Relaxed structures from a DFT study of one impact of a neutral 25 eV Ar atom on initially bare Si(100), with buckled dimers (p(2×2)), after adding 10.2 Cl per nm²; incident along the normal, aimed at a point 0.1 Å from the highest Si atom, on a line that passes 1.85 Å from Cl 1.0 Å above the top and 0.10 Å from Si at the top

They can include metastable forms, forms that only their symmetry keeps from distorting, and reference structures, such as a clean host or a free molecule. Many lattices were held, and may come from another functional. Learned potentials proposed many of the starting structures, and made any amorphous part.

A slab after an impact (22 Cl, 32 H and 143 Si atoms), relaxed in r2SCAN with the first 64 atoms held:
197
Lattice="10.8715 10.8715 0 -10.8715 10.8715 0 0 0 29.7" pbc="T T F"
H -1.903 3.509 2
H 3.515 3.532 2.007
H -0.791 4.621 2
H 4.622 4.638 2.007
H -4.622 6.233 2.007
H 0.791 6.251 2
H -3.515 7.339 2.007
H 1.903 7.362 2
H -7.338 8.945 2
H 3.533 8.945 2
H -1.92 8.968 2.007
H 8.951 8.968 2.007
H -6.227 10.056 2
H -0.814 10.074 2.007
H 4.644 10.056 2
H 10.057 10.074 2.007
H -10.057 11.669 2.007
H -4.644 11.687 2
H 0.814 11.669 2.007
H 6.227 11.687 2
H -8.951 12.775 2.007
H -3.533 12.798 2
H 1.92 12.775 2.007
H 7.338 12.798 2
H -1.903 14.381 2
H 3.515 14.404 2.007
H -0.791 15.492 2
H 4.621 15.51 2.007
H -4.622 17.105 2.007
H 0.791 17.123 2
H -3.515 18.211 2.007
H 1.903 18.234 2
Si 0 0 2.928
Si -2.718 2.718 2.928
Si 2.718 2.718 2.928
Si -5.436 5.436 2.928
Si 0 5.436 2.928
Si 5.436 5.436 2.928
Si -8.154 8.154 2.928
Si -2.718 8.154 2.928
Si 2.718 8.154 2.928
Si 8.154 8.154 2.928
Si -5.436 10.872 2.928
Si 0 10.872 2.928
Si 5.436 10.872 2.928
Si -2.718 13.589 2.928
Si 2.718 13.589 2.928
Si 0 16.307 2.928
Si -1.359 1.359 4.287
Si -4.077 4.077 4.287
Si 1.359 4.077 4.287
Si -6.795 6.795 4.287
Si -1.359 6.795 4.287
Si 4.077 6.795 4.287
Si -9.513 9.513 4.287
Si -4.077 9.513 4.287
Si 1.359 9.513 4.287
Si 6.795 9.513 4.287
Si -6.795 12.231 4.287
Si -1.359 12.231 4.287
Si 4.077 12.231 4.287
Si -4.077 14.948 4.287
Si 1.359 14.948 4.287
Si -1.359 17.666 4.287
Si 0.007 2.721 5.641
Si -2.718 5.434 5.63
Si -5.436 8.159 5.639
Si -0.005 8.155 5.628
Si 5.436 8.159 5.64
Si -8.16 10.884 5.626
Si -2.716 10.861 5.645
Si 2.712 10.884 5.625
Si 8.157 10.857 5.643
Si -5.432 13.58 5.638
Si 0.01 13.593 5.64
Si 5.439 13.581 5.638
Si -2.717 16.307 5.628
Si -0.001 19.025 5.63
Si 2.715 5.433 5.655
Si 2.714 16.305 5.654
Si -1.347 4.092 6.984
Si -4.09 6.769 6.981
Si 1.352 6.827 6.991
Si -1.354 9.498 7
Si -6.785 9.554 6.97
Si 4.088 9.557 6.971
Si -9.51 12.227 7
Si -4.086 12.21 6.996
Si 1.365 12.226 6.999
Si 6.784 12.206 6.991
Si -6.803 14.914 7.001
Si 4.066 14.916 7
Si -1.339 14.973 6.977
Si -4.091 17.64 6.982
Si 1.358 17.701 6.997
Si -1.353 20.366 7
Si 5.415 5.413 8.339
Si -2.725 8.119 8.327
Si -8.152 8.237 8.313
Si 2.711 8.238 8.302
Si -2.693 13.582 8.282
Si 8.167 13.567 8.293
Si 5.411 16.289 8.339
Si -2.725 18.988 8.328
Si 0.003 5.462 8.351
Si -10.864 10.866 8.351
Si -5.457 10.876 8.392
Si 0.013 10.865 8.351
Si 5.414 10.882 8.393
Si -8.133 13.539 8.387
Si 2.739 13.538 8.388
Si 0.006 16.339 8.355
Si 4.029 6.847 9.604
Si -6.828 6.852 9.625
Si -4.057 14.891 9.638
Si 6.792 14.882 9.635
Si 1.376 4.077 9.662
Si -1.362 6.816 9.729
Si -4.094 9.456 9.672
Si 6.774 9.456 9.667
Si -9.446 9.603 9.744
Si 1.424 9.596 9.747
Si -1.353 12.241 9.657
Si 9.506 12.222 9.676
Si 1.383 14.955 9.662
Si -1.363 17.689 9.735
Si -6.793 12.206 9.848
Si 4.076 12.209 9.857
Si -2.752 10.852 10.948
Si -0.003 2.743 10.994
Si -2.764 5.382 10.986
Si 2.724 5.476 10.974
Si 5.399 8.114 11.021
Si 0.054 8.208 11.021
Si 8.102 10.831 10.981
Si 0.012 13.612 10.99
Si -2.747 16.254 11.015
Si 2.726 16.35 10.982
Si 0.052 19.092 11.014
Si -5.461 8.125 11.055
Si -5.355 13.579 11.121
Si 5.486 13.602 11.148
Si -8.157 10.897 11.319
Si 2.724 10.88 11.319
Si -4.568 17.141 12.149
Si 4.606 4.612 12.159
Si -4.565 6.254 12.157
Si 4.574 15.507 12.229
Si -1.487 3.983 12.332
Si -1.2 9.726 12.264
Si 9.671 9.711 12.297
Si -1.465 14.84 12.347
Si 1.255 6.732 12.387
Si -4.067 12.094 12.447
Si 6.777 12.104 12.444
Si 1.251 17.606 12.366
Si 1.381 1.665 12.581
Si 4.052 9.237 12.575
Si -6.829 9.273 12.576
Si 1.41 12.542 12.569
Si -0.458 0.645 13.636
Si 0.055 5.123 13.603
Cl -2.16 8.469 13.583
Si -0.42 11.498 13.627
Si -2.278 13.047 13.639
Si 8.569 13.066 13.618
Si 0.084 15.988 13.604
Cl -2.015 19.267 13.651
Si 2.964 7.416 13.815
Si 5.385 10.74 13.809
Si -5.487 10.764 13.823
Si 2.918 18.348 13.806
Si 1.754 3.568 14.093
Si 1.8 14.455 14.098
Si 3.63 5.054 14.199
Cl -4.17 6.309 14.202
Cl -4.291 17.352 14.198
Si 3.645 16.011 14.314
Cl 4.031 12.01 14.727
Cl -6.756 12.132 14.725
Cl -0.594 5.908 15.395
Cl -4.504 9.913 15.403
Cl 6.458 9.961 15.369
Cl -0.573 16.721 15.416
Cl -0.18 10.665 15.493
Cl 8.106 13.619 15.544
Cl 10.614 10.799 15.553
Cl -2.785 13.586 15.557
Cl 2.319 19.274 15.551
Cl 2.504 8.19 15.668
Cl 1.413 2.914 16.022
Cl 4.464 4.753 16.049
Cl 1.354 13.655 15.956
Si 4.247 16.009 16.621
Cl -5.332 6.607 17.202
Cl 5.005 14.227 17.247
Cl 2.523 16.371 17.653

A free molecule (2 Cl and 1 Si atoms), relaxed in r2SCAN:
3
pbc="F F F"
Si -0.426 0.728 -0.234
Cl 1.605 0.296 -0.358
Cl -1.179 -1.024 0.592
